Relaxed structures from a DFT study of the gas-phase ligand exchange Ni(CH2CHCH2)2 + BH3 → NiH(CH2CHCH2) + BH2CH2CHCH2

They can include metastable forms and fragments. Learned potentials proposed many of the starting structures.

An intermediate (1 B, 6 C, 13 H and 1 Ni atoms, singlet), relaxed in ωB97X-D3(BJ):
21
pbc="F F F"
Ni -0.289 -0.291 0.013
C -0.437 1.717 -0.762
H -0.437 1.525 -1.841
H -1.336 2.167 -0.337
C 0.73 1.661 -0.052
H 0.71 1.993 0.995
C 2.029 1.139 -0.588
H 2.153 1.404 -1.65
H 2.881 1.539 -0.019
C -0.955 -2.164 0.314
H -0.907 -2.889 -0.502
H -0.407 -2.429 1.223
C -2.012 -1.236 0.373
H -2.744 -1.185 -0.44
C -1.856 -0.145 1.249
H -2.554 0.695 1.2
H -1.354 -0.289 2.214
B 1.822 -0.46 -0.365
H 2.671 -1.234 -0.733
H 0.791 -0.816 -1.113
H 1.499 -0.701 0.821
